Relaxed crystal structures

Zr6NiSn2 (P-62m), no spin, relaxed in r2SCAN:
{"group": "P-62m", "cell": {"a": 7.929, "c": 3.558}, "sites": [["Zr", "3f", 0.3984, 0, 0], ["Zr", "3g", 0.7573, 0, 0.5], ["Ni", "1a", 0, 0, 0], ["Sn", "2d", "1/3", "2/3", 0.5]]}

Ni6GaGe2 (P-62m), relaxed in r2SCAN:
{"group": "P-62m", "cell": {"a": 6.622, "c": 2.74}, "sites": [["Ni", "3f", 0.3719, 0, 0], ["Ni", "3g", 0.7033, 0, 0.5], ["Ga", "1a", 0, 0, 0], ["Ge", "2d", "1/3", "2/3", 0.5]]}

Ni6Sn2Ge (P-62m), no spin, relaxed in r2SCAN:
{"group": "P-62m", "cell": {"a": 6.607, "c": 3.188}, "sites": [["Ni", "3f", 0.3673, 0, 0], ["Ni", "3g", 0.7452, 0, 0.5], ["Ge", "1a", 0, 0, 0], ["Sn", "2d", "1/3", "2/3", 0.5]]}

Ni6Sn2Si (P-62m), relaxed in r2SCAN:
{"group": "P-62m", "cell": {"a": 6.483, "c": 3.252}, "sites": [["Ni", "3f", 0.3611, 0, 0], ["Ni", "3g", 0.7606, 0, 0.5], ["Si", "1a", 0, 0, 0], ["Sn", "2d", "1/3", "2/3", 0.5]]}

NiCuSi (P-62m), relaxed in r2SCAN:
{"group": "P-62m", "cell": {"a": 5.903, "c": 3.511}, "sites": [["Cu", "3f", 0.4175, 0, 0], ["Ni", "3g", 0.7483, 0, 0.5], ["Si", "1a", 0, 0, 0], ["Si", "2d", "1/3", "2/3", 0.5]]}
